Relaxed structures from a DFT study of HfCp(NMe2)3 adsorbed on bare monoclinic HfO2(-111)

They can include metastable forms and reference structures, such as a clean host or a free molecule. Learned potentials proposed many of the starting structures, and made any amorphous part.

A slab (C11H23Hf37N3O72), relaxed in r2SCAN+rVV10 with the first 36 atoms held:
146
Lattice="11.8704 0 0 -4.9449 11.0328 0 0 0 33" pbc="T T F"
O 7.925 3.174 5
O 2.319 6.852 5
O -3.286 10.529 5
O 10.59 0.415 5.448
O 4.985 4.093 5.448
O -0.62 7.771 5.448
O 4.385 0.5 5.553
O -1.22 4.177 5.553
O 5.045 7.855 5.553
O 8.164 0.628 5.949
Hf 9.442 2.306 5.904
O 2.559 4.306 5.949
Hf 3.837 5.984 5.904
O -3.046 7.983 5.949
Hf -1.768 9.662 5.904
O 1.771 1.988 6.135
O 8.036 5.665 6.135
O 2.431 9.343 6.135
Hf 3.791 2.556 6.16
Hf -1.815 6.234 6.16
Hf 4.451 9.911 6.16
Hf 6.25 0.095 6.445
Hf 0.579 0.316 6.425
Hf 0.645 3.773 6.445
Hf 6.844 3.994 6.425
Hf 6.91 7.45 6.445
Hf 1.239 7.671 6.425
O 5.826 2.099 6.943
O 0.221 5.776 6.943
O 6.486 9.454 6.943
O -0.571 2.208 7.154
O 5.695 5.886 7.154
O 0.089 9.564 7.154
O 8.513 3.061 7.492
O 2.908 6.738 7.492
O -2.697 10.416 7.492
O 3.723 2.906 8.129
O -1.867 6.559 8.134
O 4.401 10.237 8.123
O 6.631 0.162 8.495
O 1.041 3.863 8.503
O 7.294 7.532 8.498
O 0.237 0.268 8.731
O 6.489 3.961 8.728
O 0.89 7.603 8.738
Hf 5.465 2.043 9.048
Hf -0.106 5.692 9.042
Hf 6.152 9.375 9.025
O 4.217 0.422 9.199
O -1.384 4.11 9.198
O 4.871 7.789 9.224
Hf -0.277 2.246 9.269
Hf 5.978 5.93 9.315
Hf 0.374 9.584 9.257
Hf 8.537 3.544 9.479
Hf 2.933 7.193 9.505
O -1.577 9.018 9.543
Hf -2.666 10.892 9.493
O 9.656 1.678 9.569
O 4.038 5.359 9.594
Hf 8.372 0.092 9.708
Hf -2.834 7.431 9.734
Hf 2.788 3.749 9.783
O 8.031 5.516 10.048
O 2.432 9.174 10.049
O 1.764 1.842 10.073
O 7.247 1.94 10.209
O 1.614 5.588 10.335
O -3.991 9.263 10.275
O 4.477 2.874 10.627
O -1.09 6.565 10.649
O 5.199 10.271 10.614
O -0.247 2.728 11.279
O 6.034 6.431 11.335
O 0.352 9.976 11.266
O 8.843 3.589 11.62
O -2.385 10.895 11.598
O 3.224 7.204 11.675
O 8.01 0.042 11.765
O -3.185 7.34 11.838
O 2.476 3.7 11.92
Hf 1.421 1.772 12.339
Hf 7.595 2.008 12.27
O 6.447 3.791 12.327
Hf 7.657 5.432 12.288
Hf 2.029 9.144 12.297
Hf -3.602 9.341 12.321
Hf 2.006 5.669 12.415
O 0.237 0.105 12.625
O 5.65 1.413 12.568
Hf -1.156 6.889 12.618
Hf 5.139 10.639 12.56
Hf 4.502 3.18 12.715
O 0.875 7.459 12.679
O 0.07 5.147 12.824
Hf -0.556 10.82 12.834
Hf -1.186 3.466 12.858
Hf 4.981 7.256 12.933
O 6.383 8.806 12.891
O 3.919 9.137 13.139
O 9.498 1.591 13.175
O -1.753 8.938 13.238
O 3.249 1.605 13.328
O 3.939 5.314 13.403
O -2.367 5.359 13.351
O 1.004 10.01 13.75
O 0.326 2.59 13.772
O 6.495 6.015 13.889
H 6.92 1.627 14.427
H 7.543 3.354 14.42
H 2.629 3.681 14.686
C 6.852 2.639 14.882
N 5.472 3.116 14.886
H 1.588 5.063 15.09
H 2.506 6.958 15.084
N 4.565 7.484 15.178
H 2.821 8.702 15.174
H 4.865 9.574 15.284
H 4.963 1.128 15.437
H 6.346 8.614 15.387
C 2.288 4.302 15.511
Hf 5.276 5.353 15.544
C 3.157 7.72 15.52
C 5.302 8.646 15.682
C 4.766 2.16 15.767
H 3.694 2.318 15.759
H 7.253 2.461 15.882
H 1.647 3.65 16.119
H 8.422 4.933 16.056
N 3.355 4.888 16.285
H 7.503 7.379 16.47
H 3.002 7.684 16.604
C 7.583 5.184 16.688
H 5.117 2.234 16.803
H 5.24 8.729 16.774
C 7.086 6.483 16.896
C 6.769 4.293 17.423
H 1.816 5.816 17.397
H 6.898 3.229 17.522
C 2.764 5.28 17.556
C 5.953 6.392 17.743
C 5.769 5.034 18.071
H 3.405 5.944 18.13
H 5.351 7.214 18.097
H 2.527 4.404 18.181
H 4.999 4.62 18.699

A slab (C11H23Hf37N3O72), relaxed in r2SCAN+rVV10 with the first 36 atoms held:
146
Lattice="11.8704 0 0 -4.9449 11.0328 0 0 0 33" pbc="T T F"
O 7.925 3.174 5
O 2.319 6.852 5
O -3.286 10.529 5
O 10.59 0.415 5.448
O 4.985 4.093 5.448
O -0.62 7.771 5.448
O 4.385 0.5 5.553
O -1.22 4.177 5.553
O 5.045 7.855 5.553
O 8.164 0.628 5.949
Hf 9.442 2.306 5.904
O 2.559 4.306 5.949
Hf 3.837 5.984 5.904
O -3.046 7.983 5.949
Hf -1.768 9.662 5.904
O 1.771 1.988 6.135
O 8.036 5.665 6.135
O 2.431 9.343 6.135
Hf 3.791 2.556 6.16
Hf -1.815 6.234 6.16
Hf 4.451 9.911 6.16
Hf 6.25 0.095 6.445
Hf 0.579 0.316 6.425
Hf 0.645 3.773 6.445
Hf 6.844 3.994 6.425
Hf 6.91 7.45 6.445
Hf 1.239 7.671 6.425
O 5.826 2.099 6.943
O 0.221 5.776 6.943
O 6.486 9.454 6.943
O -0.571 2.208 7.154
O 5.695 5.886 7.154
O 0.089 9.564 7.154
O 8.513 3.061 7.492
O 2.908 6.738 7.492
O -2.697 10.416 7.492
O 3.722 2.92 8.141
O -1.857 6.576 8.125
O 4.399 10.239 8.121
O 6.634 0.162 8.497
O 1.047 3.854 8.504
O 7.292 7.539 8.492
O 0.241 0.273 8.729
O 6.488 3.957 8.73
O 0.893 7.607 8.741
Hf 5.45 2.05 9.048
Hf -0.086 5.687 9.048
Hf 6.146 9.371 9.021
O 4.216 0.424 9.176
O -1.39 4.114 9.172
O 4.865 7.786 9.225
Hf -0.281 2.248 9.254
Hf 5.981 5.933 9.297
Hf 0.38 9.584 9.258
Hf 8.536 3.552 9.473
Hf 2.925 7.163 9.532
Hf -2.661 10.898 9.487
O 9.645 1.678 9.565
O 4.05 5.348 9.595
O -1.562 9.028 9.567
Hf 8.369 0.093 9.703
Hf -2.828 7.434 9.714
Hf 2.779 3.774 9.816
O 8.033 5.528 10.025
O 1.774 1.849 10.082
O 2.44 9.154 10.065
O 7.224 1.94 10.23
O 1.615 5.586 10.333
O -3.985 9.271 10.261
O -1.098 6.553 10.633
O 5.191 10.27 10.602
O 4.482 2.853 10.669
O -0.242 2.757 11.241
O 6.021 6.442 11.302
O 0.404 10.065 11.264
O 8.842 3.577 11.589
O -2.354 10.904 11.591
O 8.013 0.041 11.762
O 3.238 7.172 11.753
O -3.164 7.366 11.818
O 2.486 3.74 11.971
Hf 1.427 1.774 12.293
Hf 7.59 2.013 12.271
Hf 7.66 5.468 12.288
Hf 2.076 9.138 12.284
Hf -3.574 9.359 12.301
O 6.467 3.799 12.444
O 0.246 0.123 12.535
Hf 5.145 10.67 12.537
Hf 2.001 5.694 12.59
Hf -1.153 6.886 12.592
O 0.856 7.475 12.622
O 5.707 1.444 12.812
Hf 4.504 3.18 12.753
Hf -1.228 3.476 12.798
O 0.05 5.129 12.796
Hf 5.11 7.284 12.949
O 6.406 8.879 12.902
Hf -0.528 10.8 12.853
O 3.967 9.16 13.148
O 9.454 1.609 13.186
O -1.73 8.96 13.236
O 3.236 1.605 13.319
O -2.357 5.357 13.322
O 3.997 5.256 13.477
O 0.24 2.508 13.718
O 6.629 6.225 13.786
O 1.016 9.942 13.757
H 7.047 2.578 14.746
H 1.008 3.711 14.737
H 6.914 4.357 14.908
H 2.6 8.122 14.886
N 1.936 5.64 15.037
N 5.075 3.305 15.081
H -0.133 5.971 15.223
H 0.844 7.452 15.239
H 5.19 1.203 15.284
C 6.528 3.404 15.268
H 2.623 3.611 15.293
N 4.588 7.443 15.253
C 1.705 4.231 15.4
H 5.946 9.052 15.419
H 3.682 9.346 15.485
Hf 4.06 5.34 15.589
C 0.811 6.415 15.57
C 3.421 8.291 15.574
H 3.602 1.879 15.671
C 4.673 2.054 15.749
H 6.655 7.458 15.697
C 5.77 8.068 15.87
H 6.82 3.28 16.317
H 1.361 4.126 16.432
H 3.034 8.122 16.583
H 0.777 6.402 16.665
H 4.955 2.039 16.807
H 5.631 8.226 16.944
H 5.687 3.526 17.784
C 4.986 4.339 17.815
H 6.322 6.111 17.825
H 3.029 3.296 17.851
C 3.585 4.221 17.858
C 5.323 5.703 17.854
C 3.05 5.528 17.964
C 4.123 6.433 17.986
H 2.007 5.781 18.068
H 4.044 7.5 18.095
